Relaxed crystal structures

Sc2Co5AlB2 (P4/mbm), relaxed in r2SCAN:
{"group": "P4/mbm", "cell": {"a": 8.74, "c": 2.898}, "sites": [["Sc", "4g", 0.1768, 0.6768, 0], ["Co", "2c", 0, 0.5, 0.5], ["Co", "8j", 0.0688, 0.2231, 0.5], ["Al", "2a", 0, 0, 0], ["B", "4g", 0.3794, 0.8794, 0]]}

Pr3Co3Ga (Cmcm), relaxed in r2SCAN:
{"group": "Cmcm", "cell": {"a": 4.327, "b": 10.853, "c": 12.731}, "sites": [["Pr", "4c", 0, -0.024, 0.25], ["Pr", "8f", 0, 0.2649, 0.1069], ["Co", "4c", 0, 0.6517, 0.25], ["Co", "8f", 0, 0.4382, 0.5847], ["Ga", "4a", 0, 0, 0]]}

Pr3Co3Ga (Cmcm), relaxed in PBEsol:
{"group": "Cmcm", "cell": {"a": 4.14, "b": 10.172, "c": 13.124}, "sites": [["Pr", "4c", 0, -0.0074, 0.25], ["Pr", "8f", 0, 0.2858, 0.1035], ["Co", "4c", 0, 0.6816, 0.25], ["Co", "8f", 0, 0.4245, 0.5928], ["Ga", "4a", 0, 0, 0]]}

Pr3Co3Ga (Cmcm), no spin, relaxed in r2SCAN:
{"group": "Cmcm", "cell": {"a": 4.137, "b": 10.298, "c": 13.367}, "sites": [["Pr", "4c", 0, -0.0068, 0.25], ["Pr", "8f", 0, 0.2842, 0.1038], ["Co", "4c", 0, 0.6782, 0.25], ["Co", "8f", 0, 0.4244, 0.5927], ["Ga", "4a", 0, 0, 0]]}

Sc3Co2Al9 (Immm), relaxed in r2SCAN:
{"group": "Immm", "cell": {"a": 4.145, "b": 9.479, "c": 11.586}, "sites": [["Sc", "2a", 0, 0, 0], ["Sc", "4i", 0, 0, 0.2979], ["Co", "4h", 0, 0.1666, 0.5], ["Al", "2d", 0.5, 0, 0.5], ["Al", "8l", 0, 0.2865, 0.131], ["Al", "8l", 0, 0.3637, 0.3586]]}

Zr2Co5AlB2 (P4/mbm), relaxed in r2SCAN:
{"group": "P4/mbm", "cell": {"a": 8.752, "c": 3}, "sites": [["Zr", "4g", 0.1773, 0.6773, 0], ["Co", "2c", 0, 0.5, 0.5], ["Co", "8j", 0.068, 0.2241, 0.5], ["Al", "2a", 0, 0, 0], ["B", "4g", 0.3819, 0.8819, 0]]}
